Relaxed surfaces of CuRhO2 (R-3m)

Miller indices refer to the conventional cell with roughly a = 3.1 Å, c = 17.1 Å. A slab's termination, or an adsorbate's site, needn't be the most stable one. Unless it was free, the lattice is the bulk crystal's, which may come from another functional.

A (01-12) slab (6 Cu, 12 O and 6 Rh atoms), relaxed in r2SCAN:
24
Lattice="3.0854 0 0 0 5.9473 0 0 0 28.1803" pbc="T T F"
O 0 2.626 7.276
Rh 1.543 1.452 7.743
Cu 0 4.307 7.923
O 0 0.155 8.27
O 1.543 1.813 9.705
Cu 1.543 3.606 10.124
Rh 0 0.593 10.258
O 1.543 5.313 10.802
O 0 1.005 12.282
Rh 1.543 5.718 12.815
Cu 0 2.731 12.87
O 0 4.486 13.367
O 1.543 0.206 14.813
Cu 1.543 1.961 15.31
Rh 0 4.922 15.365
O 1.543 3.687 15.898
O 0 5.326 17.379
Rh 1.543 4.099 17.922
Cu 0 1.086 18.056
O 0 2.879 18.475
O 1.543 4.537 19.91
Cu 1.543 0.385 20.258
Rh 0 3.239 20.438
O 1.543 2.065 20.904

A (10-11) slab (12 Cu, 24 O and 12 Rh atoms), relaxed in r2SCAN:
48
Lattice="3.0854 0 0 0 11.4875 0 0 0 30.1781" pbc="T T F"
O 1.543 2.918 7.205
O 0 9.82 7.594
Cu 0 0.15 7.804
Rh 0 2.515 8.201
Rh 1.543 8.949 8.499
O 0 7.994 9.527
O 1.543 2.254 9.581
Cu 1.543 0.441 9.854
Cu 0 6.234 10.009
O 1.543 10.097 10.137
O 0 4.45 10.191
Rh 1.543 3.547 11.104
Rh 0 9.241 11.143
O 0 2.644 12.142
O 1.543 8.391 12.173
Cu 0 0.846 12.444
Cu 1.543 6.579 12.422
O 1.543 4.78 12.737
O 0 10.529 12.752
Rh 0 3.911 13.76
Rh 1.543 9.659 13.777
O 1.543 3.05 14.801
O 0 8.785 14.803
Cu 1.543 1.248 15.083
Cu 0 6.982 15.095
O 0 5.18 15.377
O 1.543 10.932 15.375
Rh 1.543 4.319 16.418
Rh 0 10.058 16.401
O 0 3.45 17.441
O 1.543 9.189 17.426
Cu 1.543 7.384 17.734
Cu 0 1.651 17.756
O 1.543 5.586 18.036
O 0 11.327 18.005
Rh 1.543 10.476 19.035
Rh 0 4.682 19.074
O 1.543 3.78 19.987
O 0 9.62 20.041
Cu 1.543 1.996 20.169
Cu 0 7.789 20.324
O 0 5.976 20.597
O 1.543 0.236 20.651
Rh 0 10.768 21.679
Rh 1.543 5.715 21.977
Cu 1.543 8.08 22.374
O 1.543 9.897 22.584
O 0 5.311 22.973

A (11-20) slab (7 Cu, 14 O and 7 Rh atoms), relaxed in r2SCAN:
28
Lattice="5.344 0 0 1.7813 5.6743 0 0 0 23.5961" pbc="T T F"
Rh 3.563 2.837 7.247
O 5.283 1.788 7.275
O 1.842 3.886 7.275
Cu 0 0 7.48
Cu 2.672 0 8.693
O 2.646 1.833 8.717
Rh 0.891 2.837 8.684
O 4.48 3.841 8.717
Cu 0 0 10.25
O 5.335 1.822 10.266
Rh 3.563 2.837 10.263
O 1.79 3.853 10.266
Cu 2.672 0 11.798
O 2.671 1.83 11.798
Rh 0.891 2.837 11.798
O 4.454 3.845 11.798
Cu 0 0 13.346
O 5.335 1.822 13.33
Rh 3.563 2.837 13.333
O 1.79 3.853 13.33
Cu 2.672 0 14.903
O 2.646 1.833 14.879
Rh 0.891 2.837 14.912
O 4.48 3.841 14.879
Cu 0 0 16.116
O 5.283 1.788 16.321
Rh 3.563 2.837 16.349
O 1.842 3.886 16.321

A (11-23) slab (14 Cu, 28 O and 14 Rh atoms), relaxed in r2SCAN:
56
Lattice="5.9473 0 0 1.6006 10.5675 0 0 0 24.7605" pbc="T T F"
Rh 4.68 8.749 7.413
O 3.233 0.144 7.529
O 4.615 6.696 7.451
Cu 6.126 5.94 8.028
Cu 4.916 0.066 8.189
O 1.807 5.319 8.429
O 2.326 10.453 8.539
Rh 2.125 1.35 8.652
Rh 3.078 6.849 8.66
O 3.366 2.921 8.939
O 4.178 8.394 9.256
Cu 5.055 2.695 9.508
Cu 5.918 8.126 9.759
O 0.909 2.584 9.854
Rh 2.216 4.155 10.034
O 1.74 7.832 9.977
Rh 2.869 9.508 10.2
O 2.496 0.538 10.423
O 3.467 5.762 10.378
Cu 4.278 0.347 10.83
Cu 5.236 5.553 10.799
O 1.017 5.245 11.338
O 0.038 0.045 11.397
Rh 1.314 1.63 11.649
Rh 2.238 6.85 11.641
O 2.614 3.185 11.84
O 3.39 8.529 11.949
Cu 4.347 2.945 12.38
Cu 5.147 8.229 12.38
O 6.904 7.928 12.811
O 6.08 2.705 12.921
Rh 1.432 4.26 13.111
Rh 2.109 9.607 13.12
O 1.729 0.645 13.422
O 2.708 5.845 13.364
Cu 4.415 5.543 13.931
Cu 3.457 0.337 13.961
O 6.197 5.352 14.338
O 5.226 0.128 14.383
Rh 1.478 6.949 14.561
Rh 0.53 1.735 14.727
O 2.606 8.625 14.783
O 1.837 3.306 14.906
Cu 4.376 8.332 15.002
Cu 3.639 3.195 15.253
O 6.116 8.063 15.504
O 5.328 2.969 15.822
Rh 6.568 4.539 16.109
Rh 7.216 9.609 16.1
O 2.021 6.004 16.221
O 0.939 0.571 16.331
Cu 3.777 5.824 16.571
Cu 4.168 10.518 16.733
O 5.46 5.746 17.231
Rh 5.614 7.708 17.348
O 5.679 9.762 17.309
